Relaxed structures from a DFT study of an adlayer of iPr-amd on Co(0001)

They can include metastable forms and reference structures, such as a clean host or a free molecule. Learned potentials proposed many of the starting structures, and made any amorphous part.

A slab (C8Co100H17N2, net moment 164.5 μB), relaxed in rev-vdW-DF2 with the first 50 atoms held:
127
Lattice="12.3913 0 0 -6.1956 10.7311 0 0 0 25" pbc="T T F"
Co 0 1.431 6
Co 2.478 1.431 6
Co 4.956 1.431 6
Co 7.435 1.431 6
Co 9.913 1.431 6
Co -1.239 3.577 6
Co 1.239 3.577 6
Co 3.717 3.577 6
Co 6.196 3.577 6
Co 8.674 3.577 6
Co -2.478 5.723 6
Co 0 5.723 6
Co 2.478 5.723 6
Co 4.957 5.723 6
Co 7.435 5.723 6
Co -3.717 7.87 6
Co -1.239 7.87 6
Co 1.239 7.87 6
Co 3.717 7.87 6
Co 6.196 7.87 6
Co -4.957 10.016 6
Co -2.478 10.016 6
Co 0 10.016 6
Co 2.478 10.016 6
Co 4.957 10.016 6
Co 1.239 0.715 8.001
Co 3.717 0.715 8.001
Co 6.196 0.715 8.001
Co 8.674 0.715 8.001
Co 11.152 0.715 8.001
Co 0 2.862 8.001
Co 2.478 2.862 8.001
Co 4.957 2.862 8.001
Co 7.435 2.862 8.001
Co 9.913 2.862 8.001
Co -1.239 5.008 8.001
Co 1.239 5.008 8.001
Co 3.717 5.008 8.001
Co 6.196 5.008 8.001
Co 8.674 5.008 8.001
Co -2.478 7.154 8.001
Co 0 7.154 8.001
Co 2.478 7.154 8.001
Co 4.957 7.154 8.001
Co 7.435 7.154 8.001
Co -3.717 9.3 8.001
Co -1.239 9.3 8.001
Co 1.239 9.3 8.001
Co 3.717 9.3 8.001
Co 6.196 9.3 8.001
Co 0.004 1.424 10.034
Co 2.479 1.418 10.032
Co 4.948 1.437 10.032
Co 7.433 1.44 10.033
Co 9.919 1.436 10.038
Co -1.239 3.581 10.033
Co 1.237 3.58 10.02
Co 6.193 3.582 10.04
Co 8.673 3.58 10.044
Co -2.48 5.723 10.041
Co 4.944 5.725 10.046
Co 7.431 5.724 10.044
Co -3.712 7.865 10.045
Co 6.196 7.867 10.041
Co -4.954 10.008 10.045
Co -2.478 10.005 10.039
Co -0.007 10.02 10.027
Co 2.482 10.02 10.029
Co 4.963 10.013 10.033
Co 3.711 3.597 10.05
Co 0.008 5.741 10.062
Co 2.477 5.745 10.095
Co -1.218 7.852 10.066
Co 1.232 7.863 10.096
Co 3.704 7.863 10.055
Co 2.472 2.788 11.941
Co 1.23 0.691 11.98
Co 3.726 0.695 11.976
Co 6.181 0.748 11.959
Co 11.154 0.719 11.985
Co 8.682 0.751 11.961
Co -0.03 2.837 11.955
Co 4.957 2.866 11.97
Co 7.429 2.875 11.984
Co 9.909 2.872 11.987
Co 1.219 4.915 11.993
Co -1.245 5.001 11.972
Co 6.175 5.014 11.979
Co 8.666 5.012 11.989
Co -2.464 7.143 11.985
Co 7.438 7.15 11.988
Co 4.969 7.166 11.967
Co -3.716 9.288 11.988
Co -1.241 9.293 11.967
Co 3.738 9.342 11.963
Co 6.195 9.297 11.986
Co 1.231 9.385 11.96
Co 3.685 4.992 12.068
Co 0.047 7.113 12.146
Co 2.504 7.295 12.168
N 2.397 5.021 13.565
N 1.267 7.154 13.809
H 2.124 3.016 14.014
C 2.419 6.38 13.981
H 0.806 9.989 14.009
H -1.179 8.416 14.406
C 2.329 3.942 14.608
H 4.485 3.653 14.693
H 2.416 9.605 14.7
H 4.406 6.286 14.785
H 0.203 4.258 14.929
C 1.335 9.489 14.855
C 3.454 6.782 15.014
H 3.626 7.865 15.006
C 0.898 8.039 14.969
C -0.607 7.935 15.22
H -0.929 6.886 15.281
C 3.621 3.666 15.377
C 1.125 4.149 15.522
H 3.545 2.671 15.842
H 1.047 10.051 15.759
H 1.396 7.606 15.851
H 3.154 6.489 16.036
H 1.246 5.047 16.148
H 1.012 3.285 16.193
H 3.811 4.395 16.176
H -0.861 8.444 16.162

A slab (C8Co100H17N2, net moment 165.2 μB), relaxed in rev-vdW-DF2 with the first 50 atoms held:
127
Lattice="12.3913 0 0 -6.1956 10.7311 0 0 0 25" pbc="T T F"
Co 0 1.431 6
Co 2.478 1.431 6
Co 4.956 1.431 6
Co 7.435 1.431 6
Co 9.913 1.431 6
Co -1.239 3.577 6
Co 1.239 3.577 6
Co 3.717 3.577 6
Co 6.196 3.577 6
Co 8.674 3.577 6
Co -2.478 5.723 6
Co 0 5.723 6
Co 2.478 5.723 6
Co 4.957 5.723 6
Co 7.435 5.723 6
Co -3.717 7.87 6
Co -1.239 7.87 6
Co 1.239 7.87 6
Co 3.717 7.87 6
Co 6.196 7.87 6
Co -4.957 10.016 6
Co -2.478 10.016 6
Co 0 10.016 6
Co 2.478 10.016 6
Co 4.957 10.016 6
Co 1.239 0.715 8.001
Co 3.717 0.715 8.001
Co 6.196 0.715 8.001
Co 8.674 0.715 8.001
Co 11.152 0.715 8.001
Co 0 2.862 8.001
Co 2.478 2.862 8.001
Co 4.957 2.862 8.001
Co 7.435 2.862 8.001
Co 9.913 2.862 8.001
Co -1.239 5.008 8.001
Co 1.239 5.008 8.001
Co 3.717 5.008 8.001
Co 6.196 5.008 8.001
Co 8.674 5.008 8.001
Co -2.478 7.154 8.001
Co 0 7.154 8.001
Co 2.478 7.154 8.001
Co 4.957 7.154 8.001
Co 7.435 7.154 8.001
Co -3.717 9.3 8.001
Co -1.239 9.3 8.001
Co 1.239 9.3 8.001
Co 3.717 9.3 8.001
Co 6.196 9.3 8.001
Co -0.003 1.427 10.041
Co 2.481 1.424 10.032
Co 4.959 1.437 10.043
Co 7.433 1.435 10.047
Co 9.91 1.43 10.045
Co -1.245 3.578 10.041
Co 1.233 3.572 10.026
Co 3.719 3.592 10.044
Co 8.671 3.574 10.042
Co -2.483 5.727 10.032
Co -0.006 5.728 10.035
Co 2.488 5.718 10.045
Co -3.711 7.875 10.022
Co -1.234 7.876 10.042
Co 1.244 7.872 10.043
Co -4.955 10.014 10.034
Co -2.471 10.019 10.043
Co 0.003 10.02 10.049
Co 2.48 10.015 10.046
Co 4.953 10.017 10.043
Co 6.192 3.596 10.066
Co 4.945 5.717 10.114
Co 7.412 5.711 10.055
Co 3.731 7.862 10.063
Co 6.177 7.862 10.05
Co 2.46 2.826 11.941
Co 1.195 4.997 11.947
Co 7.489 7.187 11.922
Co 1.235 0.711 11.983
Co 3.721 0.715 11.985
Co 6.197 0.723 11.991
Co 8.671 0.717 11.991
Co 11.145 0.717 11.99
Co -0.017 2.851 11.975
Co 4.951 2.857 11.978
Co 7.428 2.873 11.99
Co 9.909 2.857 11.987
Co -1.254 5.009 11.98
Co 8.686 4.997 11.963
Co -2.456 7.16 11.97
Co -0.002 7.16 11.982
Co 2.471 7.166 11.972
Co -3.703 9.321 11.972
Co -1.232 9.307 11.991
Co 1.244 9.306 11.99
Co 3.724 9.3 11.99
Co 6.196 9.326 11.969
Co 3.656 4.988 12.07
Co 6.186 5.039 12.12
Co 5.001 7.161 12.103
H 7.556 7.061 13.74
H 1.653 4.495 13.871
N 5.683 6.139 13.873
N 3.585 5.174 14.012
H 7.951 4.84 14.62
C 4.613 5.723 14.633
C 6.873 6.722 14.569
C 2.348 4.744 14.713
H 2.959 2.662 14.772
H 5.897 8.65 14.83
H 1.642 6.788 14.959
C 7.752 5.695 15.288
C 6.64 8.022 15.347
C 2.504 3.408 15.443
H -4.806 8.586 15.377
C 1.609 5.83 15.501
H 8.717 6.161 15.538
H 0.551 5.538 15.585
H 1.51 3.037 15.737
C 4.587 5.942 16.124
H 7.317 5.303 16.218
H 3.123 3.474 16.349
H 4.177 6.94 16.343
H 6.315 7.866 16.383
H 1.994 5.983 16.517
H 3.956 5.203 16.618
H 5.581 5.884 16.567

A slab (C8Co100H17N2, net moment 164.6 μB), relaxed in rev-vdW-DF2 with the first 50 atoms held:
127
Lattice="12.3913 0 0 -6.1956 10.7311 0 0 0 25" pbc="T T F"
Co 0 1.431 6
Co 2.478 1.431 6
Co 4.956 1.431 6
Co 7.435 1.431 6
Co 9.913 1.431 6
Co -1.239 3.577 6
Co 1.239 3.577 6
Co 3.717 3.577 6
Co 6.196 3.577 6
Co 8.674 3.577 6
Co -2.478 5.723 6
Co 0 5.723 6
Co 2.478 5.723 6
Co 4.957 5.723 6
Co 7.435 5.723 6
Co -3.717 7.87 6
Co -1.239 7.87 6
Co 1.239 7.87 6
Co 3.717 7.87 6
Co 6.196 7.87 6
Co -4.957 10.016 6
Co -2.478 10.016 6
Co 0 10.016 6
Co 2.478 10.016 6
Co 4.957 10.016 6
Co 1.239 0.715 8.001
Co 3.717 0.715 8.001
Co 6.196 0.715 8.001
Co 8.674 0.715 8.001
Co 11.152 0.715 8.001
Co 0 2.862 8.001
Co 2.478 2.862 8.001
Co 4.957 2.862 8.001
Co 7.435 2.862 8.001
Co 9.913 2.862 8.001
Co -1.239 5.008 8.001
Co 1.239 5.008 8.001
Co 3.717 5.008 8.001
Co 6.196 5.008 8.001
Co 8.674 5.008 8.001
Co -2.478 7.154 8.001
Co 0 7.154 8.001
Co 2.478 7.154 8.001
Co 4.957 7.154 8.001
Co 7.435 7.154 8.001
Co -3.717 9.3 8.001
Co -1.239 9.3 8.001
Co 1.239 9.3 8.001
Co 3.717 9.3 8.001
Co 6.196 9.3 8.001
Co 0.005 1.438 10.027
Co 2.486 1.43 10.034
Co 4.961 1.423 10.046
Co 7.434 1.422 10.042
Co 9.903 1.438 10.025
Co -1.241 3.585 10.039
Co 1.244 3.581 10.041
Co 3.722 3.571 10.034
Co 6.198 3.566 10.033
Co 8.666 3.584 10.036
Co -2.482 5.728 10.042
Co -0.002 5.726 10.045
Co 2.476 5.726 10.033
Co 4.955 5.726 10.021
Co -1.243 7.871 10.044
Co 1.237 7.87 10.043
Co -4.962 10.012 10.044
Co -2.475 10.013 10.041
Co 0.008 10.012 10.047
Co 7.428 5.745 10.057
Co -3.732 7.869 10.052
Co 3.723 7.881 10.057
Co 6.197 7.888 10.094
Co 2.499 10 10.066
Co 4.952 10.004 10.075
Co 11.141 0.791 11.934
Co 6.188 4.938 11.944
Co 3.718 0.713 11.985
Co 6.198 0.703 11.992
Co 8.669 0.716 11.97
Co 1.26 0.763 11.962
Co 4.947 2.838 11.981
Co 7.443 2.845 11.98
Co 0 2.889 11.973
Co 2.48 2.868 11.985
Co 9.903 2.887 11.97
Co -1.246 5.02 11.988
Co 1.232 5.014 11.987
Co 3.688 4.986 11.955
Co 8.673 5.012 11.975
Co 2.467 7.146 11.975
Co 4.931 7.073 11.995
Co -2.502 7.16 11.983
Co -0.009 7.159 11.99
Co -3.699 9.315 11.966
Co -1.233 9.296 11.989
Co 1.259 9.293 11.992
Co 7.393 7.141 12.089
Co 3.76 9.248 12.12
Co 6.239 9.435 12.125
N 6.06 7.223 13.59
N 5.061 9.415 13.74
H 10.192 0.43 13.983
H 5.794 5.212 13.998
C 6.127 8.576 14.019
H 0.243 1.066 14.512
C 5.989 6.123 14.616
C 4.641 10.54 14.649
H 8.148 5.834 14.74
H 3.864 6.459 14.929
H -4.354 8.253 14.923
H -4.852 9.946 14.929
C 7.179 8.921 15.052
C 11.866 0.773 15.246
H 2.939 9.335 15.276
C 7.267 5.823 15.402
H 11.329 1.693 15.525
C 4.776 6.301 15.523
C 3.724 9.96 15.725
H 7.18 4.811 15.827
H -0.039 0.382 16.149
H 4.64 5.403 16.144
H 6.794 8.806 16.08
H 7.432 6.521 16.233
H 4.908 7.16 16.2
H 9.442 0.049 16.282
H 4.296 9.351 16.442

A slab (C8Co100H17N2, net moment 164.6 μB), relaxed in rev-vdW-DF2 with the first 50 atoms held:
127
Lattice="12.3913 0 0 -6.1956 10.7311 0 0 0 25" pbc="T T F"
Co 0 1.431 6
Co 2.478 1.431 6
Co 4.956 1.431 6
Co 7.435 1.431 6
Co 9.913 1.431 6
Co -1.239 3.577 6
Co 1.239 3.577 6
Co 3.717 3.577 6
Co 6.196 3.577 6
Co 8.674 3.577 6
Co -2.478 5.723 6
Co 0 5.723 6
Co 2.478 5.723 6
Co 4.957 5.723 6
Co 7.435 5.723 6
Co -3.717 7.87 6
Co -1.239 7.87 6
Co 1.239 7.87 6
Co 3.717 7.87 6
Co 6.196 7.87 6
Co -4.957 10.016 6
Co -2.478 10.016 6
Co 0 10.016 6
Co 2.478 10.016 6
Co 4.957 10.016 6
Co 1.239 0.715 8.001
Co 3.717 0.715 8.001
Co 6.196 0.715 8.001
Co 8.674 0.715 8.001
Co 11.152 0.715 8.001
Co 0 2.862 8.001
Co 2.478 2.862 8.001
Co 4.957 2.862 8.001
Co 7.435 2.862 8.001
Co 9.913 2.862 8.001
Co -1.239 5.008 8.001
Co 1.239 5.008 8.001
Co 3.717 5.008 8.001
Co 6.196 5.008 8.001
Co 8.674 5.008 8.001
Co -2.478 7.154 8.001
Co 0 7.154 8.001
Co 2.478 7.154 8.001
Co 4.957 7.154 8.001
Co 7.435 7.154 8.001
Co -3.717 9.3 8.001
Co -1.239 9.3 8.001
Co 1.239 9.3 8.001
Co 3.717 9.3 8.001
Co 6.196 9.3 8.001
Co -0.001 1.425 10.041
Co 2.483 1.425 10.034
Co 4.96 1.429 10.041
Co 7.431 1.434 10.044
Co 9.909 1.431 10.045
Co -1.247 3.575 10.039
Co 1.235 3.57 10.027
Co 3.718 3.584 10.044
Co 8.668 3.578 10.042
Co -2.489 5.726 10.036
Co -0.012 5.728 10.024
Co -3.707 7.873 10.033
Co -1.232 7.875 10.042
Co 6.192 7.87 10.021
Co -4.949 10.015 10.034
Co -2.47 10.016 10.046
Co 0.007 10.011 10.047
Co 2.477 10.017 10.043
Co 4.953 10.017 10.033
Co 6.188 3.59 10.052
Co 2.486 5.733 10.075
Co 4.941 5.713 10.094
Co 7.412 5.718 10.057
Co 1.263 7.859 10.066
Co 3.71 7.859 10.056
Co 1.168 4.981 11.934
Co 7.491 7.196 11.944
Co 1.235 0.711 11.985
Co 3.72 0.716 11.985
Co 6.203 0.713 11.99
Co 8.665 0.721 11.99
Co 11.143 0.719 11.987
Co -0.024 2.848 11.974
Co 2.447 2.82 11.962
Co 4.953 2.839 11.966
Co 7.417 2.88 11.983
Co 9.899 2.861 11.988
Co -1.267 5.004 11.97
Co 8.669 5.006 11.975
Co -2.46 7.156 11.98
Co -0.003 7.158 11.969
Co 5.013 7.217 11.995
Co -3.702 9.32 11.981
Co -1.227 9.305 11.992
Co 1.255 9.286 11.992
Co 3.719 9.315 11.975
Co 6.2 9.337 11.955
Co 3.622 4.903 12.125
Co 6.185 5.051 12.089
Co 2.545 7.144 12.119
N 5.447 6.165 13.59
N 3.049 5.934 13.739
C 4.308 5.43 14.019
H 1.003 5.977 13.974
H 7.055 7.401 13.999
H 1.676 3.55 14.522
C 1.863 5.736 14.645
C 6.364 6.774 14.617
H 7.695 5.05 14.737
H 3.827 3.523 14.928
H 5.543 3.937 14.924
H 5.01 8.446 14.933
C 4.535 4.347 15.052
C 1.545 4.366 15.251
H 2.046 7.818 15.258
C 7.264 5.817 15.4
H 0.48 4.372 15.531
C 5.603 7.734 15.526
C 1.899 6.828 15.714
H 8.097 6.398 15.826
H 4.441 4.738 16.08
H 6.312 8.3 16.148
H 2.128 4.147 16.155
H 6.743 5.324 16.232
H 4.925 7.188 16.201
H 0.948 6.833 16.267
H 2.711 6.646 16.435

A slab (C8Co100H17N2, net moment 164.6 μB), relaxed in rev-vdW-DF2 with the first 50 atoms held:
127
Lattice="12.3913 0 0 -6.1956 10.7311 0 0 0 25" pbc="T T F"
Co 0 1.431 6
Co 2.478 1.431 6
Co 4.956 1.431 6
Co 7.435 1.431 6
Co 9.913 1.431 6
Co -1.239 3.577 6
Co 1.239 3.577 6
Co 3.717 3.577 6
Co 6.196 3.577 6
Co 8.674 3.577 6
Co -2.478 5.723 6
Co 0 5.723 6
Co 2.478 5.723 6
Co 4.957 5.723 6
Co 7.435 5.723 6
Co -3.717 7.87 6
Co -1.239 7.87 6
Co 1.239 7.87 6
Co 3.717 7.87 6
Co 6.196 7.87 6
Co -4.957 10.016 6
Co -2.478 10.016 6
Co 0 10.016 6
Co 2.478 10.016 6
Co 4.957 10.016 6
Co 1.239 0.715 8.001
Co 3.717 0.715 8.001
Co 6.196 0.715 8.001
Co 8.674 0.715 8.001
Co 11.152 0.715 8.001
Co 0 2.862 8.001
Co 2.478 2.862 8.001
Co 4.957 2.862 8.001
Co 7.435 2.862 8.001
Co 9.913 2.862 8.001
Co -1.239 5.008 8.001
Co 1.239 5.008 8.001
Co 3.717 5.008 8.001
Co 6.196 5.008 8.001
Co 8.674 5.008 8.001
Co -2.478 7.154 8.001
Co 0 7.154 8.001
Co 2.478 7.154 8.001
Co 4.957 7.154 8.001
Co 7.435 7.154 8.001
Co -3.717 9.3 8.001
Co -1.239 9.3 8.001
Co 1.239 9.3 8.001
Co 3.717 9.3 8.001
Co 6.196 9.3 8.001
Co 2.474 1.432 10.041
Co 4.959 1.432 10.042
Co 3.709 3.571 10.049
Co 6.193 3.57 10.042
Co 8.675 3.57 10.027
Co -2.485 5.729 10.026
Co 0.007 5.729 10.024
Co 2.477 5.709 10.035
Co 4.952 5.711 10.039
Co 7.427 5.72 10.034
Co -3.724 7.874 10.037
Co -1.24 7.878 10.032
Co 1.246 7.879 10.026
Co 3.715 7.86 10.021
Co 6.194 7.862 10.028
Co -4.958 10.018 10.03
Co -2.479 10.02 10.041
Co 0.001 10.023 10.04
Co 4.957 10.018 10.027
Co -0.026 1.431 10.101
Co 7.455 1.425 10.059
Co 9.915 1.437 10.125
Co -1.236 3.577 10.069
Co 1.215 3.557 10.061
Co 2.485 10.044 10.062
Co 3.716 9.23 11.936
Co 1.254 0.709 11.975
Co 3.723 0.723 11.984
Co 6.207 0.727 11.98
Co 2.455 2.856 11.991
Co 4.953 2.858 11.99
Co 7.44 2.871 11.975
Co 9.913 2.968 12.043
Co 1.239 5.006 11.966
Co 3.709 4.995 11.987
Co 6.193 5 11.985
Co 8.652 5.036 11.957
Co -1.234 5.104 11.952
Co 2.465 7.13 11.957
Co 4.964 7.125 11.956
Co -2.49 7.192 11.964
Co 0.014 7.193 11.953
Co 7.435 7.155 11.982
Co -3.715 9.311 11.981
Co -1.242 9.316 11.98
Co 1.236 9.314 11.968
Co 6.229 9.273 11.95
Co 11.16 0.593 12.132
Co 8.709 0.748 12.149
Co -0.049 2.873 12.132
N -1.367 2.779 13.67
N 9.924 0.611 13.796
C 11.078 1.387 13.974
H -1.56 5.58 13.951
H 3.494 8.444 14.037
H 1.376 9.799 14.31
H 0.097 5.043 14.451
H 8.802 4.141 14.692
C -0.969 5.027 14.724
H 5.038 8.982 14.758
H 6.237 10.648 14.828
H 0.634 1.588 14.853
C -1.49 3.62 14.907
C 3.947 9.011 14.88
C 3.378 10.421 14.938
C -0.258 0.961 14.983
H 7.617 0.651 15.122
C 1.862 10.376 15.12
C 9.456 3.618 15.411
H 9.07 2.595 15.526
H -1.102 5.614 15.648
H -0.856 3.148 15.677
H 9.982 0.184 15.836
H 3.683 8.46 15.797
H -0.601 1.061 16.028
H 1.621 9.876 16.072
H 9.39 4.129 16.384

A slab (C16Co100H34N4, net moment 163.6 μB), relaxed in rev-vdW-DF2 with the first 50 atoms held:
154
Lattice="12.3913 0 0 -6.1956 10.7311 0 0 0 25" pbc="T T F"
Co 0 1.431 6
Co 2.478 1.431 6
Co 4.956 1.431 6
Co 7.435 1.431 6
Co 9.913 1.431 6
Co -1.239 3.577 6
Co 1.239 3.577 6
Co 3.717 3.577 6
Co 6.196 3.577 6
Co 8.674 3.577 6
Co -2.478 5.723 6
Co 0 5.723 6
Co 2.478 5.723 6
Co 4.957 5.723 6
Co 7.435 5.723 6
Co -3.717 7.87 6
Co -1.239 7.87 6
Co 1.239 7.87 6
Co 3.717 7.87 6
Co 6.196 7.87 6
Co -4.957 10.016 6
Co -2.478 10.016 6
Co 0 10.016 6
Co 2.478 10.016 6
Co 4.957 10.016 6
Co 1.239 0.715 8.001
Co 3.717 0.715 8.001
Co 6.196 0.715 8.001
Co 8.674 0.715 8.001
Co 11.152 0.715 8.001
Co 0 2.862 8.001
Co 2.478 2.862 8.001
Co 4.957 2.862 8.001
Co 7.435 2.862 8.001
Co 9.913 2.862 8.001
Co -1.239 5.008 8.001
Co 1.239 5.008 8.001
Co 3.717 5.008 8.001
Co 6.196 5.008 8.001
Co 8.674 5.008 8.001
Co -2.478 7.154 8.001
Co 0 7.154 8.001
Co 2.478 7.154 8.001
Co 4.957 7.154 8.001
Co 7.435 7.154 8.001
Co -3.717 9.3 8.001
Co -1.239 9.3 8.001
Co 1.239 9.3 8.001
Co 3.717 9.3 8.001
Co 6.196 9.3 8.001
Co -0.008 1.439 10.017
Co 7.413 1.414 10.045
Co 9.911 1.43 10.022
Co 6.182 3.57 10.014
Co 8.683 3.573 10.015
Co 2.461 5.719 10.045
Co 4.947 5.724 10.021
Co 7.436 5.721 10.016
Co -3.686 7.847 10.049
Co 1.237 7.873 10.012
Co 3.731 7.875 10.027
Co 6.206 7.864 10.032
Co -4.954 10.002 10.016
Co -2.478 10.024 10.035
Co -0.008 10.025 10.033
Co 2.485 10.016 10.027
Co 4.959 10.017 10.035
Co 2.484 1.445 10.071
Co 4.938 1.419 10.093
Co -1.23 3.599 10.052
Co 1.263 3.578 10.072
Co 3.704 3.56 10.063
Co -2.463 5.732 10.095
Co -0.008 5.706 10.097
Co -1.245 7.85 10.052
Co 1.172 0.68 11.918
Co 7.469 2.873 11.914
Co 6.174 5.031 11.935
Co 8.62 4.993 11.948
Co 2.537 7.206 11.931
Co -3.732 9.241 11.946
Co -1.237 9.284 11.94
Co 1.233 9.361 11.944
Co 8.673 0.715 11.971
Co 11.132 0.717 11.968
Co 9.91 2.83 11.958
Co 0.001 2.85 11.952
Co 5.001 2.915 12.012
Co 3.718 5.008 11.958
Co 7.436 7.142 11.965
Co 0.08 7.221 11.983
Co 4.973 7.151 11.976
Co 3.725 9.323 11.978
Co 6.184 9.284 11.963
Co 3.606 0.607 12.121
Co 6.173 0.748 12.085
Co 2.515 2.843 12.141
Co 1.268 5.041 12.077
Co -1.323 4.926 12.182
Co -2.418 7.133 12.157
N 5.415 1.83 13.598
N 0.608 6.182 13.559
N 3.009 1.605 13.77
N -1.804 6.081 13.829
C 4.275 1.086 14
C -0.551 5.473 13.972
H 2.146 7.495 14.011
H 7.018 3.019 14.065
H 7.918 5.02 14.124
H 1.01 1.77 14.19
H -4.631 9.943 14.22
H -4.084 7.522 14.455
C 1.48 6.818 14.601
C 1.874 1.332 14.728
C 6.313 2.398 14.657
H 9.145 3.826 14.655
H 2.867 5.152 14.677
H 7.621 0.654 14.761
H 0.573 3.85 14.756
H -2.411 9.89 14.823
H -0.692 10.296 14.843
C 8.674 4.787 14.906
H 0.017 8.373 14.922
H -1.174 3.661 15.005
H 5.026 4.114 14.99
C -0.348 4.384 15.006
C -2.718 5.919 15.009
C -1.697 10.7 14.992
C -4.731 10.626 15.082
C -3.428 7.237 15.296
H -5.8 10.634 15.348
C 7.183 1.406 15.437
C 2.412 5.88 15.367
C 0.656 7.711 15.523
H -2.697 8.04 15.455
C 5.529 3.329 15.576
H 2.403 3.163 15.795
H 3.224 6.474 15.815
H 8.012 1.962 15.902
H 8.13 4.682 15.858
H -2.066 5.719 15.874
H -4.172 10.218 15.934
H 4.408 0.306 16.039
C 2.089 2.136 16.012
H -0.24 4.788 16.029
H 4.769 2.774 16.143
H 1.32 8.326 16.15
H 6.637 0.896 16.243
H 1.902 5.342 16.178
H -4.048 7.138 16.201
H 0.012 7.118 16.193
H 6.2 3.807 16.306
H 1.15 2.166 16.586
H 2.85 1.665 16.653

A slab (C16Co100H34N4, net moment 164.3 μB), relaxed in rev-vdW-DF2 with the first 50 atoms held:
154
Lattice="12.3913 0 0 -6.1956 10.7311 0 0 0 25" pbc="T T F"
Co 0 1.431 6
Co 2.478 1.431 6
Co 4.956 1.431 6
Co 7.435 1.431 6
Co 9.913 1.431 6
Co -1.239 3.577 6
Co 1.239 3.577 6
Co 3.717 3.577 6
Co 6.196 3.577 6
Co 8.674 3.577 6
Co -2.478 5.723 6
Co 0 5.723 6
Co 2.478 5.723 6
Co 4.957 5.723 6
Co 7.435 5.723 6
Co -3.717 7.87 6
Co -1.239 7.87 6
Co 1.239 7.87 6
Co 3.717 7.87 6
Co 6.196 7.87 6
Co -4.957 10.016 6
Co -2.478 10.016 6
Co 0 10.016 6
Co 2.478 10.016 6
Co 4.957 10.016 6
Co 1.239 0.715 8.001
Co 3.717 0.715 8.001
Co 6.196 0.715 8.001
Co 8.674 0.715 8.001
Co 11.152 0.715 8.001
Co 0 2.862 8.001
Co 2.478 2.862 8.001
Co 4.957 2.862 8.001
Co 7.435 2.862 8.001
Co 9.913 2.862 8.001
Co -1.239 5.008 8.001
Co 1.239 5.008 8.001
Co 3.717 5.008 8.001
Co 6.196 5.008 8.001
Co 8.674 5.008 8.001
Co -2.478 7.154 8.001
Co 0 7.154 8.001
Co 2.478 7.154 8.001
Co 4.957 7.154 8.001
Co 7.435 7.154 8.001
Co -3.717 9.3 8.001
Co -1.239 9.3 8.001
Co 1.239 9.3 8.001
Co 3.717 9.3 8.001
Co 6.196 9.3 8.001
Co -0.008 1.445 10.02
Co 9.907 1.43 10.024
Co -1.229 3.599 10.045
Co 6.185 3.575 10.022
Co 8.677 3.578 10.014
Co -2.454 5.716 10.046
Co 2.463 5.713 10.045
Co 4.953 5.725 10.021
Co 7.437 5.726 10.02
Co -3.707 7.861 10.027
Co 1.216 7.864 10.044
Co 3.727 7.877 10.015
Co 6.202 7.868 10.034
Co -4.956 10.01 10.021
Co -2.476 10.022 10.041
Co -0.01 10.03 10.045
Co 2.477 10.015 10.025
Co 4.959 10.021 10.033
Co 2.486 1.447 10.073
Co 4.941 1.42 10.096
Co 7.412 1.421 10.051
Co 1.268 3.589 10.092
Co 3.71 3.56 10.063
Co -0.003 5.715 10.12
Co -1.221 7.857 10.055
Co 1.172 0.689 11.924
Co 9.907 2.835 11.941
Co 7.479 2.892 11.933
Co 8.651 5.027 11.934
Co 2.531 7.196 11.907
Co 8.671 0.71 11.97
Co 11.133 0.716 11.968
Co 0.006 2.861 11.959
Co 5.011 2.909 12.014
Co 3.74 5.003 11.952
Co 6.196 5.038 11.952
Co 7.43 7.148 11.98
Co -2.482 7.154 11.971
Co 4.974 7.158 11.967
Co -3.745 9.253 11.954
Co -1.238 9.269 11.959
Co 1.225 9.343 11.951
Co 3.724 9.324 11.965
Co 6.18 9.289 11.969
Co 3.618 0.606 12.121
Co 6.186 0.751 12.093
Co 2.536 2.848 12.141
Co -1.267 4.979 12.094
Co 1.284 5.045 12.114
Co 0.04 7.149 12.112
N 5.434 1.829 13.608
H 2.531 7.33 13.72
N 3.028 1.604 13.758
N 0.746 6.243 13.882
C 4.29 1.078 14.001
H 9.639 3.671 13.964
H 1.01 1.727 14.102
H 7.049 3.028 14.073
N -1.168 4.96 14.051
H -4.584 9.929 14.338
H 0.889 8.897 14.468
C 1.862 6.976 14.554
C 1.874 1.356 14.695
C 6.314 2.43 14.664
C -0.181 5.592 14.659
H 8.705 5.749 14.734
C -2.192 4.178 14.785
H 3.03 5.183 14.845
H -2.399 9.862 14.813
H 7.657 0.726 14.86
H 5.033 4.16 14.892
H -0.688 10.286 14.876
C -1.7 10.684 14.995
H -0.835 2.52 15.081
C -4.697 10.67 15.147
C 1.465 8.304 15.2
C 2.835 6.128 15.376
H 2.376 8.871 15.448
H -5.767 10.679 15.414
C 7.141 1.456 15.504
C 5.53 3.413 15.527
C 9.146 5.054 15.469
H 3.793 6.667 15.45
C -1.641 3.027 15.633
H 2.211 3.312 15.583
H 9.955 2.284 15.79
C 2.028 2.278 15.904
H 8.339 4.419 15.861
H 4.373 0.293 16.04
H 7.904 2.031 16.049
H -4.132 10.335 16.028
H 4.768 2.896 16.127
H 0.861 8.212 16.114
H 6.204 3.937 16.223
C -0.046 5.565 16.163
H 6.545 0.922 16.256
H -2.855 5.651 16.306
H 2.496 5.905 16.396
H 2.863 1.954 16.544
H 1.113 2.245 16.512
H 0.585 4.719 16.469
H 0.411 6.476 16.55
H -1.266 3.331 16.618
H -1.017 5.447 16.645
